Relaxed structures: amorphous Cu45Zr19P18Pt18

A learned potential made each cell by melting and quenching, and DFT then relaxed it at 0 K.

A cell of the glass, with its volume free (Cu44P18Pt18Zr19), relaxed in r2SCAN:
99
Lattice="11.3832 0 0 0 11.3832 0 0 0 11.3832" pbc="T T T"
P 10.491 2.042 0.108
Pt 9.668 8.861 0.131
Pt 4.611 8.288 0.602
Cu 7.334 3.587 0.715
Zr 1.283 3.219 0.843
Zr 5.781 0.952 0.904
Pt 9.993 4.439 0.925
Cu 8.508 11.139 0.9
Cu 5.639 5.834 0.977
Pt 1.066 5.884 1.424
Zr 0.249 0.103 1.538
Pt 3.061 0.966 1.623
Cu 3.367 4.95 1.702
Pt 7.616 7.596 1.665
Cu 0.509 8.56 1.718
Cu 10.064 6.795 1.871
Cu 6.388 9.814 1.875
Cu 5.163 3.555 2.109
Cu 4.029 10.015 2.494
Zr 9.459 2.393 2.566
Cu 2.897 7.269 2.568
P 6.932 2.434 2.905
Cu 5.396 7.448 2.868
Zr 9.319 9.373 2.879
Cu 7.651 0.141 3.048
Zr 7.342 5.229 3.069
P 0.754 2.062 3.215
Cu 3.02 3.012 3.371
Pt 4.973 1.038 3.613
P 0.278 10.103 3.747
Zr 0.485 4.78 3.778
Cu 4.269 5.433 3.88
Pt 0.504 7.615 3.991
Cu 9.473 6.665 4.219
P 2.695 8.843 4.178
P 9.427 4.323 4.32
Cu 7.373 8.071 4.278
Cu 5.971 10.092 4.252
Zr 2.478 0.072 4.359
Cu 10.306 0.518 4.423
Cu 5.594 3.455 4.615
Cu 4.635 8.038 5.004
P 2.548 4.308 5.28
Zr 7.412 1.157 5.431
Cu 1.117 2.412 5.409
Pt 6.269 6.118 5.408
Pt 8.582 10.125 5.369
Cu 3.624 2.26 5.756
Cu 9.92 2.681 5.838
Cu 7.68 3.914 5.778
Zr 2.321 6.765 5.978
P 11.065 6.86 6.171
Pt 5.058 0.118 6.264
Zr 11.263 9.47 6.32
Cu 8.681 7.485 6.356
Cu 4.408 4.715 6.513
Pt 3.023 9.485 6.497
Cu 9.703 5.069 6.615
Zr 6.454 9.071 6.771
Pt 1.413 0.456 6.968
Cu 9.768 0.541 7.005
Cu 5.789 2.564 7.031
Cu 0.84 4.327 6.996
Cu 4.562 7.147 7.326
P 0.027 2.234 7.611
Cu 8.212 2.585 7.806
Zr 6.777 5.281 7.873
Pt 8.989 9.647 8.063
Cu 7.11 0.276 8.176
Cu 0.75 6.417 8.28
Zr 3.671 0.963 8.418
Cu 9.688 6.728 8.446
Cu 3.004 5.414 8.461
P 1.866 9.961 8.48
P 4.348 3.504 8.615
Cu 4.551 9.539 8.634
P 7.619 7.642 8.671
Cu 2.817 7.835 8.937
Cu 11.343 8.736 9.124
Cu 1.938 3.208 9.23
Zr 10.492 3.972 9.461
Zr 0.044 0.42 9.617
Cu 6.066 2.148 9.558
P 7.906 3.833 9.748
Pt 5.472 7.135 9.651
P 5.458 11.223 9.87
P 9.045 10.749 10.082
Cu 5.729 4.61 10.32
P 1.446 5.235 10.336
Pt 8.421 1.656 10.45
Pt 10.946 6.6 10.632
Zr 6.921 9.257 10.632
P 2.374 1.376 10.739
Cu 3.558 5.989 10.876
Zr 8.264 6.192 10.919
Zr 3.145 10.291 11.058
Pt 4.089 2.973 11.242
P 0.604 9.61 11.177
Cu 2.089 7.821 11.363

A cell of the glass, with its volume free (Cu46P18Pt18Zr19), relaxed in r2SCAN:
101
Lattice="11.4447 0 0 0 11.4447 0 0 0 11.4447" pbc="T T T"
Zr 7.792 2.045 0.023
Zr 9.996 9.993 0.044
Cu 1.961 2.674 0.311
P 5.709 3.642 0.293
Cu 4.473 7.84 0.541
P 0.627 4.428 0.642
Cu 4.508 10.661 0.617
Cu 4.92 1.551 0.779
Pt 7.411 10.881 0.85
Pt 9.155 7.559 1.353
P 6.707 7.581 1.5
P 0.072 8.038 1.513
Zr 2.231 6.464 1.706
Cu 3.871 3.524 1.78
Zr 10.764 1.867 1.899
Pt 5.729 5.362 1.975
Zr 2.315 0.825 2.151
Cu 5.585 9.405 2.209
Pt 0.386 10.234 2.195
Pt 8.365 3.964 2.299
Pt 3.047 9.303 2.414
P 8.342 1.178 2.458
Zr 10.585 5.553 2.546
Cu 6.263 2.24 2.668
Pt 1.43 3.593 2.74
Cu 4.586 7.336 3.004
Pt 4.633 0.15 3.078
Pt 7.85 9.122 3.158
Cu 9.631 10.95 3.344
Cu 3.546 4.986 3.697
Cu 10.276 8.462 3.664
Zr 7.208 6.622 4.004
Cu 3.63 2.56 4.102
P 1.317 5.796 4.112
P 0.368 0.013 4.186
Cu 5.869 4.03 4.22
Cu 10.711 3.34 4.302
Cu 2.671 7.662 4.369
Zr 7.007 11.409 4.416
Cu 8.108 2.545 4.483
P 9.042 4.864 4.633
Cu 1.262 1.966 4.703
Pt 5.574 9.094 4.914
Zr 2.723 10.513 5.004
P 4.627 0.974 5.316
Pt 4.83 6.357 5.344
Cu 10.191 1.281 5.392
Cu 2.113 4.177 5.664
Cu 11.111 5.277 5.718
Cu 8.161 9.074 5.725
Cu 10.37 10.311 5.695
P 10.733 8.044 5.865
Cu 4.502 3.896 6.249
Cu 6.365 2.234 6.334
Cu 8.926 6.713 6.324
Cu 1.411 6.929 6.268
Pt 6.99 4.953 6.38
Cu 0.718 0.429 6.703
Pt 8.262 0.354 6.744
Cu 2.846 1.768 6.654
Pt 3.472 8.563 6.694
Cu 0.284 2.916 6.799
Zr 9.06 3.364 6.883
Cu 0.908 9.306 6.997
Zr 6.207 7.624 7.208
Zr 5.12 10.836 7.372
Cu 3.489 6.058 7.561
Cu 1.229 5.017 7.842
Cu 10.834 6.477 7.887
P 7.444 9.939 7.891
Cu 10.236 1.268 8.176
Cu 3.135 3.738 8.192
Zr 9.72 8.936 8.243
Pt 2.387 10.941 8.428
Pt 4.691 1.786 8.523
Cu 8.341 6.034 8.576
Cu 7.342 1.861 8.674
Zr 5.933 4.215 8.742
Cu 1.606 7.561 8.659
Cu 10.785 4.122 8.897
Zr 1.28 1.98 9.146
Cu 4.128 8.045 9.227
P 8.489 3.844 9.427
P 0.436 9.637 9.392
P 5.927 6.624 9.617
Cu 8.435 11.288 9.628
P 4.249 10.22 9.861
Cu 5.987 0.313 10.211
Cu 1.95 4.675 10.168
P 8.981 7.556 10.303
Zr 6.803 8.964 10.416
P 10.206 1.248 10.481
Cu 3.879 3.149 10.482
Cu 3.218 0.746 10.626
P 2.621 6.887 10.595
Zr 11.289 6.639 10.725
Cu 4.389 5.49 11.05
Pt 9.97 3.857 11.33
Zr 2.126 9.356 11.298
Pt 0.754 0.375 11.377
Zr 7.695 5.533 11.436

A cell of the glass, with its volume free (Cu44P18Pt18Zr19), relaxed in r2SCAN:
99
Lattice="11.3985 0 0 0 11.3985 0 0 0 11.3985" pbc="T T T"
Zr 11.042 0.403 0.2
Zr 8.315 4.939 0.246
Cu 3.957 10.664 0.29
Cu 8.269 0.531 0.716
Cu 6.166 7.093 0.713
Cu 11.042 8.744 0.713
Cu 1.814 4.342 0.831
P 6.87 2.889 1.088
P 10.038 6.626 1.296
Pt 3.841 8.322 1.281
Cu 1.709 9.929 1.261
Pt 5.434 4.786 1.386
Cu 9.378 2.553 1.546
P 1.984 0.648 1.797
Pt 5.924 0.644 1.812
Zr 3.897 2.487 1.809
Zr 1.483 6.833 2.038
Zr 7.192 9.425 2.019
Cu 0.501 2.402 2.135
Cu 10.924 4.671 2.09
Pt 9.743 10.53 2.266
P 3.322 4.962 2.503
Pt 7.426 6.115 2.831
Cu 0.299 9.155 3.09
Zr 3.971 10.556 3.081
Pt 9.529 7.828 3.197
Cu 8.017 0.71 3.337
Zr 4.888 6.927 3.414
Zr 6.984 3.448 3.531
P 9.581 2.833 3.777
P 2.546 8.397 3.802
Pt 2.015 1.346 4.1
P 0.752 5.28 4.078
Pt 4.962 1.797 4.237
P 5.923 9.206 4.345
Zr 10.715 0.419 4.428
Cu 0.252 3.14 4.599
Cu 8.521 9.865 4.653
Zr 9.582 5.358 4.787
Zr 3.156 3.822 4.865
Cu 7.36 7.646 4.964
Pt 1.448 10.146 5.096
Cu 6.435 5.46 5.329
P 3.47 0.019 5.456
Cu 8.342 1.951 5.487
Zr 0.577 7.511 5.48
P 9.43 7.911 5.733
Zr 6.325 11.282 5.809
P 4.371 6.206 6.047
Cu 6.036 3.017 6.235
Zr 3.847 8.787 6.183
P 8.879 0.023 6.505
P 7.963 4.141 6.493
Pt 2.159 5.603 6.729
Pt 10.638 9.761 6.687
Pt 1.523 2.632 6.829
Pt 4.306 1.376 7.053
Cu 8.211 6.481 7.139
P 11.244 5.517 7.186
Zr 10.342 3.09 7.42
Cu 5.973 7.446 7.529
Zr 1.504 11.38 7.469
Cu 3.754 3.811 7.692
Cu 5.947 5.078 7.701
Cu 7.741 1.983 7.849
P 5.698 9.672 7.795
Cu 10.374 7.471 8.126
Zr 8.227 9.38 8.317
Cu 10.145 0.092 8.525
Cu 3.922 6.232 8.47
Cu 6.199 0.369 8.709
P 2.418 9.195 8.669
Cu 5.549 2.859 8.81
Cu 1.419 7.122 8.819
Cu 7.728 4.227 8.98
Cu 4.019 10.856 8.979
Cu 3 1.782 9.139
Pt 0.492 1.72 9.309
Zr 1.554 4.295 9.305
Pt 10.108 5.148 9.345
Cu 7.517 6.7 9.435
Cu 11.278 9.43 9.509
P 8.29 0.287 9.803
Pt 9.348 2.447 9.977
Zr 4.748 8.37 10.036
Cu 5.632 5.411 10.166
Cu 1.897 10.971 10.25
Cu 6.945 2.048 10.495
Cu 9.6 7.513 10.488
Pt 3.868 3.671 10.627
Cu 4.705 1.244 10.713
Cu 1.819 8.449 10.843
P 7.317 8.569 10.844
Pt 3.112 6.238 10.91
Cu 0.379 6.209 11.033
Cu 9.18 9.891 11.008
Cu 6.323 10.714 10.961
Cu 11.129 3.522 11.346
Cu 1.955 2.026 11.354

A cell of the glass, with its volume free (Cu46P18Pt18Zr19), relaxed in r2SCAN:
101
Lattice="11.4989 0 0 0 11.4989 0 0 0 11.4989" pbc="T T T"
Zr 6.881 10.212 0.052
Pt 6.112 5.129 0.323
Zr 9.862 2.561 0.437
Cu 2.093 11.397 0.5
Cu 1.311 2.299 0.877
Pt 3.1 4.217 0.985
Cu 11.289 0.343 1.123
Cu 7.466 1.229 1.078
Cu 1.442 7.906 1.051
Cu 8.465 5.905 1.174
Pt 6.352 7.612 1.246
Cu 10.982 9.414 1.33
P 5.184 0.401 1.444
Cu 10.658 6.981 1.355
Zr 3.881 9.118 1.474
Cu 5.389 2.787 1.64
P 2.939 6.49 1.84
Cu 9.057 10.921 1.777
Cu 7.709 3.556 2.112
Zr 0.607 4.762 2.162
P 1.485 10.022 2.185
Cu 3.14 1.978 2.467
Pt 6.152 9.835 2.717
Zr 8.505 8.354 2.768
Cu 0.007 1.975 2.913
Cu 9.155 1.443 3.103
P 9.794 3.691 3.161
Cu 6.931 5.886 3.195
Cu 4.722 7.198 3.26
Cu 11.097 10.853 3.435
Cu 6.703 1.288 3.463
Cu 10.014 5.971 3.546
Cu 4.319 11.466 3.475
Zr 3.739 4.782 3.657
P 6.014 3.539 3.798
Zr 1.217 7.754 3.776
P 8.202 10.941 3.936
Cu 2.088 10.472 4.305
Pt 1.749 3.179 4.364
P 2.872 1.176 4.613
P 10.32 8.193 4.632
Cu 4.114 9.119 4.606
Cu 6.382 8.05 4.731
P 1.213 5.455 4.855
Cu 0.662 0.795 5.169
Cu 5.105 1.896 5.226
Zr 8.105 3.94 5.226
Pt 6.132 10.828 5.217
Cu 10.748 2.838 5.253
Cu 9.758 0.383 5.37
Pt 8.423 6.594 5.424
Pt 5.547 5.63 5.507
P 2.315 8.906 6.044
Pt 11.447 9.884 5.97
Zr 8.538 9.456 6.126
Cu 3.694 3.824 6.275
Zr 3.011 6.411 6.746
Zr 10.956 6.691 6.665
Zr 3.62 11.412 6.693
P 9.229 2.158 6.783
Pt 1.075 4.065 6.803
Cu 6.588 7.354 7.182
P 5.912 9.681 7.166
Zr 7.017 0.801 7.33
Pt 1.321 1.352 7.548
P 4.674 2.181 7.487
Cu 8.442 5.485 7.795
Zr 10.419 0.189 8.111
Cu 3.707 8.975 8.095
Cu 1.485 10.242 8.078
Zr 5.699 4.499 8.24
P 8.726 7.752 8.17
Pt 10.726 8.945 8.522
Pt 7.93 3.065 8.575
P 4.86 6.994 8.592
Zr 10.647 3.678 8.662
Pt 1.243 5.753 8.869
P 1.352 8.018 8.933
Pt 8.224 10.109 8.917
Zr 2.573 3.178 9.039
Cu 5.566 10.74 9.061
Cu 10.093 6.436 9.533
Cu 2.568 0.338 9.587
Cu 5.253 1.633 9.607
Cu 7.682 0.896 10.003
Pt 0.181 1.621 10.158
Zr 7.141 7.061 10.168
Cu 8.474 4.703 10.41
Cu 0.309 10.552 10.405
Pt 4.917 8.615 10.461
Cu 2.42 9.3 10.463
P 4.671 3.759 10.637
Zr 3.396 6.237 10.628
Cu 11.492 8.061 10.766
Cu 0.909 4.193 10.91
Cu 9.563 11.243 10.932
Cu 6.962 2.931 10.985
Cu 4.288 11.066 11.018
P 10.432 5.161 11.431
Cu 3.591 1.846 11.473
Pt 8.998 8.585 11.461

A cell of the glass, with its volume free (Cu44P18Pt18Zr19), relaxed in r2SCAN:
99
Lattice="11.4291 0 0 0 11.4291 0 0 0 11.4291" pbc="T T T"
Cu 3.453 6.409 0.154
Cu 6.764 11.192 0.33
Cu 1.339 7.574 0.512
Cu 8.509 6.8 0.565
Cu 8.207 9.256 0.636
Pt 10.207 11.077 0.949
Pt 4.942 4.225 0.98
Cu 3.623 8.723 1.016
Cu 1.192 0.684 1.113
P 8.37 1.189 1.191
Cu 3.164 2.194 1.206
P 8.756 4.57 1.447
Pt 10.45 8.202 1.403
Zr 10.669 2.593 1.63
Zr 5.921 6.872 1.573
Zr 2.065 4.568 1.813
Pt 3.438 11.175 1.917
Zr 5.821 1.672 2.233
Cu 5.653 9.799 2.206
P 0.349 6.525 2.386
Zr 1.192 9.708 2.544
Cu 2.608 7.154 2.572
Cu 7.72 10.991 2.762
Pt 8.207 2.876 2.993
Pt 7.869 8.246 2.963
P 11.089 0.495 3.14
P 4.128 3.363 3.102
Cu 6.272 4.457 3.241
Cu 9.791 9.861 3.215
P 4.526 8.067 3.307
Zr 9.328 6.073 3.456
Cu 4.155 5.677 3.728
Zr 2.191 1.18 3.95
P 0.742 3.548 3.865
P 4.892 11.376 3.903
Cu 6.57 6.547 4.374
Pt 11.299 8.095 4.368
Pt 1.475 5.825 4.584
Cu 7.242 1.105 4.82
Zr 10.059 2.56 4.869
Cu 2.998 8.051 4.925
Cu 2.988 3.813 4.998
Cu 4.745 2.057 5.134
Zr 6.161 9.317 5.081
P 1.917 9.995 5.218
Cu 7.93 4.305 5.266
Cu 8.951 8.608 5.356
Zr 10.855 10.74 5.432
Cu 5.487 4.617 5.614
Pt 10.468 5.882 5.902
P 8.215 10.775 6.016
Cu 3.879 11.147 5.972
Cu 3.545 5.991 6.219
P 6.534 2.703 6.442
Cu 2.574 1.864 6.476
Cu 8.066 6.535 6.496
P 5.809 6.956 6.499
Zr 0.907 4.132 6.83
Zr 1.082 7.918 6.84
Pt 11.184 1.556 7.02
Cu 1.628 11.199 7.241
Cu 3.918 3.648 7.374
Cu 9.233 4.358 7.372
Cu 9.923 7.772 7.487
Cu 4.048 8.028 7.515
P 5.227 10.214 7.545
Zr 8.543 1.378 7.787
Pt 10.322 10.267 7.951
Zr 7.608 9.139 8.12
Zr 6.344 5.121 8.26
Cu 3.932 1.013 8.375
Cu 2.872 5.741 8.437
Cu 5.939 2.418 8.62
Cu 1.696 2.167 8.677
Pt 0.146 5.972 8.677
Cu 3.309 10.058 8.734
P 0.999 9.971 9.043
Cu 6.178 0.008 9.206
Pt 10.648 3.216 9.25
P 8.343 3.663 9.328
Pt 8.951 6.369 9.344
Pt 1.987 7.914 9.493
Zr 11.186 0.662 10.006
Cu 4.484 8.106 10.016
Pt 8.627 10.877 10.006
Zr 3.615 3.59 10.054
Cu 6.882 7.382 10.22
Zr 10.372 8.575 10.214
P 1.691 5.469 10.45
Cu 2.641 0.865 10.538
Cu 7.638 1.874 10.534
P 5.312 5.705 10.527
Cu 4.384 10.623 10.927
Pt 5.106 1.641 10.96
Pt 1.105 2.99 11.144
Cu 7.354 4.751 11.101
Cu 1.858 10.043 11.231
Zr 10.729 5.347 11.407
P 5.989 9.077 11.395

A cell of the glass, with its volume free (Cu46P18Pt18Zr19), relaxed in r2SCAN:
101
Lattice="11.4543 0 0 0 11.4543 0 0 0 11.4543" pbc="T T T"
Pt 10.499 8.205 0.083
Zr 8.802 10.528 0.25
Zr 4.12 5.226 0.268
Pt 7.303 1.873 0.442
Pt 11.28 3.421 0.406
Zr 0.858 0.497 0.629
P 9.663 1.412 0.802
Cu 3.567 10.166 0.888
Cu 1.426 8.448 1.041
Cu 2.493 2.84 1.072
Cu 5.695 11.44 1.326
Cu 5.456 7.457 1.411
Cu 10.825 5.907 1.526
P 2.013 6.255 1.52
P 11.204 9.841 1.756
Zr 8.661 4.053 1.92
Zr 5.236 2.726 2.139
Pt 7.184 9.456 2.126
Cu 3.335 0.709 2.217
P 7.474 6.995 2.38
Cu 3.383 8.107 2.373
Pt 6.072 5.284 2.826
Zr 9.693 8.038 2.805
Pt 10.453 1.945 2.865
Zr 0.826 4.071 2.879
Pt 3.416 4.64 2.9
Cu 2.003 10.239 2.92
Zr 7.801 0.904 3.139
Cu 4.733 9.979 3.131
P 1.355 1.075 3.226
Cu 1.996 6.649 3.739
P 5.051 0.73 3.848
P 7.158 3.401 3.982
Cu 0.677 8.611 3.999
P 8.456 9.992 4.089
Pt 10.967 6.186 4.225
Zr 10.872 11.011 4.206
Cu 8.251 5.642 4.312
Cu 4.399 6.824 4.279
Pt 3.261 2.292 4.455
Cu 9.96 3.891 4.506
Cu 3.135 8.892 4.689
Zr 6.797 7.986 4.828
Cu 6.295 10.75 5.034
Cu 0.606 2.225 5.061
Zr 5.007 4.332 5.32
Pt 1.723 4.593 5.383
Cu 1.959 0.079 5.483
Pt 9.502 1.573 5.577
Pt 10.028 8.607 5.639
Cu 6.833 1.649 5.659
Cu 8.037 3.817 6.186
Zr 1.425 7.324 6.243
Cu 4.232 0.633 6.268
P 6.95 5.912 6.452
Zr 9.733 6.044 6.654
Cu 10.894 3.499 6.763
P 3.03 9.569 6.806
Cu 0.554 9.963 6.757
Zr 8.654 10.7 6.771
P 6.291 9.513 6.927
P 3.277 5.441 6.976
Cu 0.14 0.918 7.142
P 5.414 2.403 7.265
Zr 2.422 2.757 7.262
Zr 4.778 7.521 7.368
Cu 8.071 8.024 7.481
Cu 6.125 0.16 7.836
P 9.526 1.864 7.963
Pt 0.566 5.401 7.967
Cu 2.384 11.372 8.025
Cu 11.079 8.113 8.079
Cu 9.05 4.074 8.485
Cu 7.391 5.935 8.655
Cu 2.171 8.757 8.733
Zr 5.001 4.398 8.78
Cu 4.232 1.41 8.993
Cu 6.961 2.338 9.071
Cu 0.001 3.048 9.105
Pt 2.959 6.257 9.191
Cu 6.717 9.402 9.203
Pt 8.411 0.183 9.262
Cu 9.18 9.088 9.393
Pt 9.808 6.477 9.458
Cu 10.904 0.728 9.62
P 1.722 1.387 9.64
Cu 0.024 9.88 9.708
Cu 4.088 10.35 9.722
Pt 2.358 3.654 10.019
Pt 5.558 6.947 10.099
Cu 6.074 0.149 10.347
Cu 9.202 2.578 10.335
Cu 7.221 4.364 10.631
Zr 0.816 5.941 10.684
P 2.029 9.864 10.708
P 5.283 2.903 10.956
P 9.485 4.821 11.02
Cu 3.459 8.027 11.069
Cu 3.82 1.043 11.322
Zr 7.921 7.214 11.283
Cu 5.755 9.333 11.405
